Relaxed structures: Pmc21 ScAlN2(100) [wurtzite (11-20)] on Pnna BiNbO4(010)

1 cell of ScAlN2(100) on 1 of BiNbO4(010), with [001] along [001]; the film is strained by +0.9% and −4.0% in the plane and +1.9% along its normal. The learned potential PET-MAD placed the film on the substrate, for up to three pairs of terminations. DFT then relaxed up to 6 Å on each side of the interface, with the rest of the substrate held and the rest of the film rigid, and the same atoms of each slab alone.

The strained slab of Pmc21 ScAlN2(100) [wurtzite (11-20)] alone (12 Al, 24 N and 12 Sc atoms), relaxed in r2SCAN+rVV10:
48
Lattice="4.9798 0 0 0 5.6805 0 0 0 32" pbc="T T F"
Sc 3.916 0.037 6.69
Sc 1.426 3.698 6.691
N 3.515 3.744 6.821
N 1.025 5.671 6.821
Al 1.51 0.919 8.398
N 3.393 1.042 8.356
N 0.903 2.692 8.356
Al 3.999 2.815 8.398
Sc 3.937 0.039 10.07
N 1.108 0.087 10.099
N 3.598 3.646 10.1
Sc 1.448 3.694 10.07
Al 1.54 0.943 11.769
N 3.408 1.036 11.77
N 0.918 2.696 11.769
Al 4.03 2.788 11.77
Sc 3.949 0.04 13.463
N 1.123 0.082 13.463
N 3.614 3.65 13.463
Sc 1.462 3.692 13.463
Al 1.54 0.943 15.155
N 3.408 1.036 15.156
N 0.918 2.696 15.155
Al 4.03 2.788 15.156
Sc 3.949 0.04 16.849
N 1.123 0.082 16.849
N 3.614 3.65 16.849
Sc 1.462 3.692 16.849
Al 1.54 0.943 18.541
N 3.408 1.036 18.542
N 0.918 2.696 18.541
Al 4.03 2.788 18.542
Sc 3.949 0.04 20.235
N 1.123 0.082 20.234
N 3.614 3.65 20.234
Sc 1.462 3.692 20.234
Al 1.537 0.955 21.892
N 3.406 1.028 21.942
N 0.917 2.704 21.942
Al 4.027 2.777 21.893
N 1.092 0.105 23.569
N 3.582 3.63 23.569
Sc 3.939 0.004 23.654
Sc 1.45 3.73 23.653
Al 1.611 1.146 25.017
Al 4.101 2.588 25.017
N 3.359 0.993 25.322
N 0.869 2.741 25.322

The interface (12 Al, 8 Bi, 24 N, 8 Nb, 32 O and 12 Sc atoms), relaxed in r2SCAN+rVV10:
96
Lattice="4.9798 0 0 0 5.6805 0 0 0 56" pbc="T T F"
Bi 3.579 4.158 6.885
O 4.368 2.336 7.46
O 0.292 5.044 7.604
O 2.464 0.698 8.663
O 2.586 3.715 8.68
Nb 3.707 1.892 9.229
Nb 1.115 4.854 9.344
O 4.965 0.695 10.012
O 0.068 3.488 9.984
O 2.889 2.359 10.999
O 2.036 5.189 11.1
Bi 1.369 1.42 12.193
Bi 3.611 4.26 12.193
O 2.907 0.469 13.347
O 2.073 3.31 13.347
O 0.025 2.041 14.442
O 4.955 4.881 14.442
Nb 3.735 0.859 15.112
Nb 1.245 3.699 15.112
O 2.465 2.041 15.781
O 2.515 4.881 15.781
O 4.563 0.469 16.876
O 0.417 3.31 16.876
Bi 1.121 1.42 18.03
Bi 3.859 4.26 18.03
O 4.563 2.371 19.184
O 0.417 5.211 19.184
O 2.465 0.799 20.278
O 2.515 3.639 20.278
Nb 3.735 1.981 20.948
Nb 1.245 4.821 20.948
O 0.025 0.799 21.618
O 4.955 3.639 21.618
O 2.907 2.371 22.712
O 2.073 5.211 22.712
Bi 1.369 1.42 23.866
Bi 3.611 4.26 23.866
O 3.099 0.587 24.898
O 1.915 3.428 24.931
O 4.652 4.542 26.311
O 0.338 1.694 26.356
Nb 3.735 0.706 26.751
Nb 1.208 3.563 26.847
O 2.784 2.217 27.104
O 2.154 5.167 27.189
O 1.031 3.293 28.73
Bi 1.215 0.867 28.823
O 4.019 0.436 28.876
N 4.044 3.65 30.538
Al 0.864 3.675 30.542
N 1.639 5.375 30.536
Al 3.511 5.343 30.556
N 1.376 2.732 32.148
Sc 3.535 2.664 32.145
N 3.915 0.584 32.194
Sc 1.044 0.682 32.241
Al 0.963 3.571 33.87
N 4.083 3.662 33.873
N 1.603 5.312 33.877
Al 3.473 5.406 33.876
Sc 1.057 0.636 35.559
N 3.884 0.594 35.559
N 1.396 2.707 35.559
Sc 3.549 2.665 35.559
Al 0.979 3.568 37.252
N 4.091 3.661 37.253
N 1.6 5.32 37.252
Al 3.468 5.413 37.253
Sc 1.057 0.636 38.945
N 3.884 0.594 38.945
N 1.396 2.707 38.945
Sc 3.549 2.665 38.945
Al 0.979 3.568 40.638
N 4.091 3.661 40.638
N 1.6 5.32 40.637
Al 3.468 5.413 40.638
Sc 1.057 0.636 42.331
N 3.884 0.594 42.331
N 1.396 2.707 42.331
Sc 3.549 2.665 42.331
Al 0.979 3.568 44.023
N 4.091 3.661 44.024
N 1.6 5.32 44.023
Al 3.468 5.413 44.024
Sc 1.065 0.635 45.717
N 3.89 0.591 45.694
N 1.402 2.713 45.695
Sc 3.556 2.667 45.719
Al 1.016 3.541 47.405
N 4.107 3.666 47.443
N 1.618 5.318 47.442
Al 3.505 5.445 47.404
N 3.969 0.681 48.989
N 1.481 2.625 48.99
Sc 1.095 0.65 49.114
Sc 3.586 2.657 49.116

The strained slab of Pmc21 ScAlN2(100) [wurtzite (11-20)] alone (12 Al, 24 N and 12 Sc atoms), relaxed in r2SCAN+rVV10:
48
Lattice="4.9798 0 0 0 5.6805 0 0 0 32" pbc="T T F"
N 4.125 3.639 6.678
N 1.635 5.382 6.678
Al 0.898 3.78 6.96
Al 3.387 5.24 6.96
Sc 1.061 0.695 8.345
Sc 3.551 2.645 8.345
N 3.905 0.592 8.431
N 1.415 2.749 8.43
Al 0.964 3.601 10.101
N 4.073 3.671 10.063
N 1.582 5.35 10.063
Al 3.453 5.42 10.101
N 3.874 0.614 11.765
Sc 1.046 0.656 11.765
N 1.385 2.727 11.765
Sc 3.539 2.685 11.765
Al 0.968 3.588 13.457
N 4.08 3.681 13.458
N 1.59 5.34 13.457
Al 3.458 5.433 13.458
N 3.874 0.614 15.151
Sc 1.046 0.656 15.151
N 1.385 2.727 15.151
Sc 3.539 2.685 15.151
Al 0.968 3.588 16.843
N 4.08 3.681 16.844
N 1.59 5.34 16.843
Al 3.458 5.433 16.844
N 3.874 0.614 18.537
Sc 1.046 0.656 18.537
N 1.385 2.727 18.536
Sc 3.539 2.685 18.537
Al 0.968 3.588 20.229
N 4.08 3.681 20.23
N 1.59 5.34 20.229
Al 3.458 5.433 20.23
N 3.88 0.611 21.899
Sc 1.054 0.655 21.923
N 1.391 2.733 21.901
Sc 3.545 2.687 21.924
Al 1.005 3.561 23.61
N 4.096 3.686 23.648
N 1.607 5.338 23.647
Al 3.494 5.465 23.61
N 3.958 0.701 25.194
N 1.471 2.645 25.196
Sc 1.084 0.67 25.32
Sc 3.576 2.677 25.322
